Relaxed structures: amorphous Si50Y40La10 oxynitride with 40% N

A learned potential made each cell by melting and quenching, and DFT then relaxed it at 0 K.

A cell of the glass, with its volume free (La4N24O36Si21Y16), relaxed in r2SCAN+rVV10:
101
Lattice="11.1258 0 0 0 11.1258 0 0 0 11.1258" pbc="T T T"
Si 1.165 0.73 0.131
N 0.873 6.983 0.125
O 4.913 2.71 0.157
O 0.443 4.19 0.211
O 6.882 5.345 0.331
Si 6.838 6.955 0.277
Si 4.033 7.952 0.294
O 6.544 0.168 0.486
Y 9.794 2.913 0.524
N 9.198 0.714 0.822
O 4.21 9.483 0.809
Si 3.614 2.024 0.877
O 7.466 2.731 1.086
Y 2.02 5.266 1.112
Si 7.609 1.08 1.312
N 3.718 6.841 1.517
N 0.995 0.605 1.831
O 2.961 3.248 1.808
N 7.17 7.642 1.767
O 4.132 0.891 1.924
N 9.473 5.627 2.043
Y 6.079 9.729 2.106
La 5.667 3.917 2.322
Y 2.737 10.433 2.526
O 10.471 2.948 2.619
Si 8.012 6.434 2.648
O 1.793 8.364 2.772
Y 9.974 0.402 2.897
N 7.431 0.644 2.967
Si 3.194 7.537 2.991
Si 10.276 4.513 3.146
Y 10.973 7.494 3.226
N 0.799 5.143 3.255
Y 1.543 2.18 3.443
O 9.601 9.405 3.371
O 4.215 8.743 3.502
N 6.945 5.469 3.558
N 6.759 8.96 4.075
O 5.699 2.617 4.199
N 8.767 7.085 4.191
N 3.181 6.352 4.252
Si 8.411 8.745 4.27
O 2.599 0.464 4.372
Si 6.745 1.362 4.352
Si 1.951 5.147 4.519
N 9.343 4.294 4.599
O 2.705 3.57 4.809
Y 5.491 7.032 4.802
N 10.728 1.611 4.958
Si 8.154 5.566 5.018
O 7.923 2.11 5.258
O 0.259 7.814 5.27
Si 9.426 2.748 5.367
N 6.018 0.274 5.459
Si 6.618 9.844 5.522
O 8.31 9.538 5.813
Y 3.797 10.822 6.021
N 1.342 5.128 6.114
N 6.708 5.512 6.078
O 5.435 8.972 6.293
Y 2.04 7.271 6.444
Si 2.192 3.724 6.458
O 9.035 6.071 6.551
O 2.416 9.372 6.596
Si 11.076 1.52 6.674
La 5.823 3.249 6.823
O 1.384 2.346 6.988
La 10.005 8.127 7.019
N 9.768 2.605 7.061
Si 7.627 5.927 7.48
O 3.927 6.59 7.523
O 0.05 0.205 7.647
N 3.401 3.775 7.604
N 7.299 7.491 8.039
Si 9.281 3.515 8.416
N 7.911 4.504 8.372
Y 5 8.365 8.381
O 3.94 10.472 8.406
Si 3.809 5.205 8.477
N 0.934 7.705 8.466
Y 1.762 9.906 8.637
O 5.96 1.933 8.67
O 5.324 4.886 8.921
O 10.595 4.309 8.972
O 9.16 9.397 8.957
Si 7.756 8.621 9.196
O 6.537 9.689 9.347
Y 1.461 3.369 9.459
O 8.801 2.438 9.609
Y 9.737 0.259 9.743
N 2.586 5.464 9.68
Si 1.764 7.019 9.801
Y 5.098 0.44 9.918
O 3.1 8.126 10.026
Y 6.628 3.552 10.076
O 0.143 1.775 10.418
O 8.064 7.631 10.502
O 0.656 10.503 10.455
La 10.121 6.103 10.626
N 2.683 1.375 10.721
O 5.452 7.502 10.662

A cell of the glass, with its volume free (La4N23O35Si19Y17), relaxed in r2SCAN+rVV10:
98
Lattice="10.9831 0 0 0 10.9831 0 0 0 10.9831" pbc="T T T"
O 6.003 0.254 0.314
Si 10.503 1.272 0.425
O 7.283 5.291 0.43
O 8.845 1.17 0.671
N 0.172 2.736 0.847
N 10.342 5.301 1.035
O 9.598 8.056 1.031
Si 3.766 3.259 1.051
O 2.241 6.863 1.31
O 0.179 10.943 1.299
O 4.996 4.237 1.37
O 4.231 1.744 1.487
Y 2.486 0.193 1.62
O 6.559 8.457 1.749
Si 5.495 0.662 1.804
Si 9.967 6.739 1.922
O 2.529 3.827 1.987
Si 10.337 3.758 1.951
Y 4.479 8.112 2.116
Si 8.351 1.568 2.196
Y 6.978 4.589 2.404
O 1.908 9.167 2.373
N 8.833 3.166 2.519
N 4.546 10.454 2.577
N 6.665 1.561 2.669
Si 1.746 7.562 2.799
O 8.748 6.232 2.968
O 5.538 6.367 3.077
N 0.138 7.258 3.095
N 9.127 0.463 3.25
Y 10.83 9.875 3.31
O 1.91 1.567 3.352
Si 1.854 3.219 3.388
N 0.258 3.796 3.472
Y 7.282 7.764 3.662
N 2.886 7.258 4.019
Si 4.973 10.441 4.252
N 6.561 9.833 4.448
Si 8.062 10.678 4.402
Si 6.392 1.964 4.47
O 2.861 3.675 4.583
N 6.263 3.672 4.581
Y 4.353 5.378 4.621
N 9.08 9.249 4.572
Y 10.43 5.633 4.653
Y 9.697 2.328 4.777
N 5.024 1.066 4.931
O 0.831 10.55 5.21
O 6.923 6.18 5.336
N 3.951 9.662 5.343
N 7.731 1.155 5.372
O 8.805 4.264 5.369
Si 3.225 8.135 5.526
Si 7.221 4.578 5.705
La 2.813 1.262 5.753
O 10.099 7.147 6.098
Si 9.355 8.589 6.062
O 4.227 6.965 6.232
O 0.598 4.891 6.413
N 1.97 8.412 6.712
Si 0.947 9.812 6.675
O 10.484 2.412 6.942
Y 6.057 10.835 6.86
N 7.965 8.591 7.053
N 6.728 4.481 7.313
Y 6.264 7.158 7.294
N 10.347 9.478 7.251
O 2.007 2.829 7.409
Si 0.57 3.598 7.39
O 1.706 10.878 7.666
La 0.757 6.768 7.919
O 4.216 0.669 7.954
O 6.89 1.587 8.183
O 5.454 9.15 8.247
Si 9.043 8.867 8.346
Si 7.043 3.258 8.42
Y 9.19 1.146 8.503
Y 3.385 9.616 8.715
O 0.352 4.259 8.902
O 8.555 3.365 9.062
O 9.755 7.514 9.099
Y 1.845 1.557 9.226
O 6.902 6.781 9.331
N 8.648 9.997 9.486
O 5.962 3.425 9.633
N 10.863 0.782 9.847
Y 4.957 1.523 9.811
O 2.482 6.126 9.801
Y 8.756 5.465 9.991
O 1.559 8.491 10.03
La 5.19 5.468 10.31
O 3.05 0.146 10.41
N 3.198 3.159 10.461
La 6.697 8.95 10.542
Y 10.587 9.454 10.611
Si 2.64 7.464 10.748
N 4.206 8.043 10.816
Y 1.344 4.518 10.911

A cell of the glass, with its volume free (La4N24O36Si21Y16), relaxed in r2SCAN+rVV10:
101
Lattice="11.1001 0 0 0 11.1001 0 0 0 11.1001" pbc="T T T"
Si 4.671 1.145 0.042
La 9.837 5.232 0.036
O 5.812 7.993 0.047
O 10.687 9.316 0.037
O 8.101 3.373 0.087
O 3.302 0.347 0.441
O 0.51 6.872 0.511
N 8.176 7.044 0.489
O 2.164 8.988 0.477
La 2.465 5.489 0.836
O 5.849 5.465 0.823
Si 0.692 8.411 0.824
N 5.301 2.353 1.067
O 0.77 0.264 1.302
O 9.567 1.62 1.549
Y 6.653 9.664 1.622
O 0.354 4.499 1.659
Y 9.874 10.541 1.767
Y 0.596 2.307 2.08
Y 7.519 2.422 2.132
O 2.874 3.487 2.149
O 4.519 9.303 2.066
Si 8.303 6.987 2.249
O 0.445 8.845 2.361
Y 2.526 10.588 2.364
Si 4.39 2.805 2.478
Si 5.481 5.602 2.467
N 9.344 5.737 2.597
O 7.102 0.343 2.721
N 4.15 6.622 2.663
N 8.458 8.631 2.764
O 6.865 6.404 3.032
N 5.536 4.016 3.102
Si 10.776 5.087 3.075
N 4.042 1.324 3.334
Si 4.22 8.187 3.312
O 0.81 6.081 3.787
N 10.867 3.628 4.005
N 2.733 8.829 3.985
O 10.167 10.253 3.976
N 1.341 0.874 4.082
O 8.166 3.037 4.143
Si 8.867 9.184 4.332
Y 0.653 8.274 4.403
Y 5.935 0.342 4.644
Si 2.944 1.282 4.687
N 5.151 8.858 4.695
Si 9.61 2.91 4.94
Y 7.051 4.895 4.935
Si 0.012 0.26 5.049
Y 1.721 4.378 5.027
O 9.63 7.808 5.097
Si 3.614 9.426 5.325
N 7.833 9.985 5.329
N 9.944 1.389 5.574
N 3.11 2.749 5.561
N 3.611 11.085 5.637
O 5.733 2.289 5.935
N 5.07 5.06 5.887
Si 4.585 3.46 6.049
N 0.411 10.106 6.104
O 9.19 4 6.183
O 7.593 6.887 6.336
Y 6.475 8.822 6.558
Si 9.14 7.353 6.668
O 3.329 8.536 6.719
O 0.677 4.612 6.787
O 6.158 10.946 6.931
Y 8.54 0.206 7.102
Si 10.262 4.531 7.351
O 9.819 6.117 7.501
Y 4.483 0.874 7.557
N 9.451 8.737 7.561
Si 10.937 9.723 7.652
O 4.289 3.537 7.753
La 4.74 6.007 8.059
Si 2.682 8.865 8.219
N 1.068 8.972 8.547
N 10.229 10.99 8.713
O 1.975 2.731 8.783
N 10.206 3.581 8.773
O 3.384 10.301 8.754
O 7.172 9.571 8.933
O 7.477 1.145 9.123
O 3.513 7.764 9.13
Si 3.497 3.2 9.156
N 6.588 5.798 9.444
Si 0.642 3.419 9.497
N 4.456 1.946 9.662
Y 9.093 8.784 9.764
Si 7.056 10.869 9.915
O 3.78 4.563 9.996
La 1.257 11.073 10.058
Y 9.339 1.761 10.224
O 1.05 4.815 10.155
Y 6.117 3.72 10.373
O 0.362 2.319 10.707
Y 4.145 9.229 10.735
Si 6.637 6.617 10.912
N 5.711 10.914 10.879
O 8.28 10.559 11.059

A cell of the glass, with its volume free (La4N24O36Si21Y16), relaxed in r2SCAN+rVV10:
101
Lattice="10.9825 0 0 0 10.9825 0 0 0 10.9825" pbc="T T T"
N 2.323 10.868 0.136
O 1.215 2.496 0.164
O 9.87 7.163 0.176
N 6.394 2.679 0.434
O 0.675 5.074 0.357
Si 2.586 1.5 0.581
Si 6.707 6.368 0.662
O 2.109 8.38 0.738
Y 8.541 1.313 0.75
Si 8.898 8.247 0.887
N 9.657 3.393 0.991
O 5.194 5.975 1.009
Si 0.34 3.622 1.083
O 7.743 5.152 1.078
N 7.325 7.755 1.378
Y 5.856 9.649 1.477
Si 2.347 9.819 1.537
O 3.148 4.305 1.617
Y 0.653 7.056 1.688
Si 6.316 2.386 2.075
Si 8.681 4.259 2.104
N 2.747 1.715 2.213
N 9.745 8.444 2.356
N 6.565 0.735 2.481
N 3.805 9.748 2.535
N 1.042 9.989 2.621
N 9.306 0.259 2.716
Si 2.459 3.29 2.709
N 0.786 3.761 2.74
O 7.72 3.108 2.8
O 2.604 6.658 2.91
Si 10.33 9.886 3.016
O 5.244 2.969 3.12
Y 4.485 5.424 3.055
N 9.412 5.304 3.184
Si 7.776 0.124 3.582
O 7.274 9.511 3.661
Y 4.105 0.947 3.827
Y 8.113 7.369 3.751
Si 10.872 4.801 3.917
O 3.123 3.604 4.149
O 4.931 7.529 4.11
Si 4.025 8.918 4.093
O 0.545 6.37 4.17
Si 1.407 10.057 4.334
Si 2.1 6.92 4.453
O 6.198 5.242 4.602
N 10.712 9.864 4.741
N 2.366 8.614 4.758
La 10.384 1.45 4.884
N 1.968 0.558 4.958
Y 6.589 3.038 5.037
N 4.699 10.042 5.139
N 7.888 0.786 5.164
N 10.903 3.914 5.33
O 2.997 5.965 5.43
N 8.465 8.049 5.867
O 5.031 1.588 5.997
Y 6.728 9.817 5.996
La 2.167 3.641 6.202
Y 5.05 6.162 6.19
Y 10.606 8.754 6.701
Y 3.194 10.752 6.698
O 7.69 3.174 6.809
O 4.897 3.938 6.915
O 0.917 7.05 6.958
Y 9.608 4.217 7.135
O 10.351 1.969 7.28
O 7.934 5.699 7.325
Si 7.877 7.319 7.254
Si 4.695 2.343 7.425
N 6.222 7.69 7.513
O 3.112 1.935 7.661
O 1.576 9.936 8.038
Y 8.245 1.414 8.058
O 2.105 4.804 8.194
O 9.815 10.216 8.214
Si 1.17 6.161 8.27
O 4.42 10.255 8.397
O 8.788 7.932 8.544
N 7.197 10.251 8.482
Y 6.644 4.284 8.609
O 10.684 5.509 8.597
N 5.746 2.165 8.742
O 4.795 5.92 8.828
La 0.522 0.858 9.02
O 8.596 3.629 9.148
Si 5.751 7.237 9.101
Si 8.607 9.505 9.064
Si 5.716 10.051 9.373
O 1.931 6.974 9.465
Y 2.815 9.022 9.662
O 9.45 1.094 9.905
O 6.968 6.322 9.982
N 5.278 8.507 10.098
Y 9.492 5.19 10.339
Si 5.401 1.746 10.388
La 3.168 4.984 10.416
O 3.771 2.209 10.614
N 5.725 0.112 10.715
O 8.72 9.493 10.747

A cell of the glass, with its volume free (La4N25O36Si21Y17), relaxed in r2SCAN+rVV10:
103
Lattice="11.0866 0 0 0 11.0866 0 0 0 11.0866" pbc="T T T"
O 4.526 1.507 0.017
Y 10.583 2.304 0.083
O 9.639 6.207 0.692
Si 5.39 2.644 0.85
Si 1.048 10.442 1.011
O 4.427 7.746 1.192
O 8.815 0.792 1.331
Y 0.567 6.911 1.273
N 0.517 0.889 1.375
O 4.102 3.526 1.421
Y 6.953 7.972 1.412
O 2.65 10.483 1.432
O 6.323 10.487 1.444
La 8.056 4.03 1.518
N 0.078 9.17 1.528
Y 2.607 1.763 1.767
Si 7.332 0.599 2.017
N 6.49 2.117 1.987
Y 3.711 5.687 2.019
O 10.075 3.238 2.206
O 1.612 5.237 2.171
O 7.06 5.893 2.473
N 8.514 8.739 2.827
Si 10.241 8.913 2.925
La 4.098 9.775 3.045
Y 10.25 1.197 3.276
O 10.749 7.354 3.312
O 2.766 7.589 3.329
O 5.891 8.362 3.286
O 3.958 1.13 3.48
O 1.344 2.265 3.56
N 7.575 0.374 3.709
Y 0.365 4.252 3.682
O 4.894 5.101 3.762
Si 6.481 5.347 3.911
Si 8.24 9.943 4.093
Y 5.894 1.984 4.283
O 7.281 3.888 4.27
N 10.055 10.057 4.277
O 9.515 5.018 4.609
Y 8.982 7.073 4.706
Si 2.757 7.653 4.948
Si 6.047 8.002 4.864
N 6.712 6.442 5.16
Y 2.628 1.819 5.319
N 9.787 2.524 5.394
N 4.428 7.975 5.435
N 7.31 9.119 5.388
Si 8.701 3.875 5.507
O 4.337 3.382 5.598
O 2.428 6.101 5.583
O 1.825 8.759 5.642
N 1.182 3.825 5.851
O 3.995 10.996 5.981
Y 4.645 5.647 6.205
Si 0.075 2.63 6.45
Y 11.056 9.864 6.459
N 0.796 1.072 6.572
N 6.082 1.716 6.631
Si 1.412 5.278 6.666
N 9.362 7.923 6.652
O 0.173 6.261 6.943
N 8.087 4.016 7.018
Si 8.088 9.011 6.98
Si 4.965 2.97 7.094
Si 4.829 0.678 7.162
Y 4.017 9.038 7.446
N 8.86 10.382 7.548
La 8.35 1.591 7.812
O 3.613 6.91 7.845
N 3.767 1.903 7.854
Si 10.227 7.181 7.9
O 6.895 8.211 7.922
N 5.214 4.356 7.988
O 11.062 3.233 8.093
O 5.327 10.646 8.186
N 2.03 4.997 8.314
O 2.183 9.914 8.268
Y 1.557 0.993 8.726
N 11.036 8.506 8.652
Y 7.288 4.876 8.864
N 9.278 6.29 8.951
Si 2.822 6.297 9.128
Si 0.99 3.95 9.209
Si 1.368 8.977 9.358
O 10.455 1.021 9.456
Si 6.495 8.025 9.517
N 4.895 8.58 9.738
O 7.543 0.773 9.805
Y 3.961 3.585 9.776
La 9.402 10.2 10.034
N 2.234 7.705 10.126
N 1.722 2.788 10.187
O 0.233 4.952 10.305
Si 9.756 5.501 10.302
O 6.711 6.605 10.256
Y 5.785 10.858 10.335
O 8.917 4.054 10.408
O 1.095 10.226 10.43
N 3.78 5.822 10.474
O 7.383 9.048 10.462
Si 3.979 7.564 10.724
O 6.104 3.628 10.838

A cell of the glass, with its volume free (La5N24O37Si20Y17), relaxed in r2SCAN+rVV10:
103
Lattice="11.1229 0 0 0 11.1229 0 0 0 11.1229" pbc="T T T"
Y 2.067 5.067 0.035
La 5.337 7.589 0.097
N 6.748 5.414 0.234
O 10.54 1.124 0.35
N 1.447 3.013 0.461
Y 0.424 10.149 0.553
O 9.26 9.894 0.69
Y 7.268 0.031 0.851
N 10.832 5.959 0.87
La 9.346 4.111 1.048
O 4.22 9.436 0.979
O 4.071 4.064 1.312
Si 0.483 2.012 1.372
O 7.205 2.299 1.407
N 2.662 6.311 1.781
O 4.707 0.691 1.922
Si 6.832 5.785 2.035
O 1.39 0.845 2.099
O 7.509 7.269 2.155
N 10.627 2.814 2.447
Si 4.385 10.289 2.356
Si 3.794 5.286 2.46
Y 9.047 8.836 2.509
Y 3.379 2.263 2.617
Y 0.722 6.997 2.563
N 0.212 9.173 2.63
N 7.662 4.553 2.785
N 5.303 6.026 2.823
Si 7.143 2.948 2.948
O 8.087 10.822 2.877
O 5.767 9.805 3.261
O 5.608 2.86 3.506
O 3.254 10.039 3.462
O 3.283 4.32 3.776
Si 9.918 2.796 3.93
N 8.306 2.275 4.032
Y 1.186 10.766 3.967
Si 7.125 10.482 4.135
Y 5.615 7.823 4.451
O 2.768 1.519 4.62
O 10.101 4.288 4.597
O 7.839 9.041 4.631
O 10.918 1.742 4.788
N 11.041 6.97 4.762
Y 5.368 4.575 4.908
N 6.64 0.49 5.242
O 3.839 6.759 5.245
Si 7.624 1.854 5.587
Si 10.349 5.628 5.552
Y 1.916 7.7 5.647
O 2.113 9.827 5.839
La 1.858 3.18 5.854
O 10.593 10.517 5.876
La 4.28 11.12 5.917
O 6.348 6.38 6.019
Y 9.563 8.48 6.085
Si 10.411 0.985 6.207
N 6.916 3.331 6.19
N 9.023 6.211 6.437
N 5.148 8.957 6.409
N 8.936 1.552 6.665
N 0.18 4.817 6.726
O 0.622 1.407 7.106
Si 7.565 6.59 7.134
N 4.605 4.273 7.303
O 2.255 6.469 7.387
Y 4.451 6.812 7.484
O 0.214 8.366 7.564
La 9.242 3.682 7.746
Si 6.224 3.771 7.667
N 7.668 8.279 7.681
Si 6.162 9.174 7.736
Y 1.253 10.453 7.748
O 3.215 0.387 8.012
Si 1.174 5.356 7.955
O 6.298 10.807 8.194
N 2.029 3.958 8.348
N 7.01 5.43 8.363
Si 3.663 4.195 8.732
N 6.587 2.655 8.865
Si 0.876 7.926 9.032
O 5.189 8.482 8.961
O 2.285 8.74 9.06
Si 6.76 0.996 9.179
O 10.501 2.355 9.271
N 0.585 6.199 9.334
O 10.591 10.802 9.266
Y 1.704 2.011 9.577
O 3.888 5.614 9.584
O 3.849 2.967 9.794
Y 8.782 9.227 9.791
Y 3.945 10.453 9.833
N 8.24 0.62 9.922
Si 9.876 1.013 9.899
O 8.8 4.289 9.953
Si 7.735 5.517 9.962
O 8.857 6.797 10.075
N 10.966 8.348 10.334
O 5.661 0.799 10.435
O 2.055 0.045 10.472
Si 10.51 6.723 10.556
O 6.87 9.187 10.957
Y 5.629 3.127 11.073
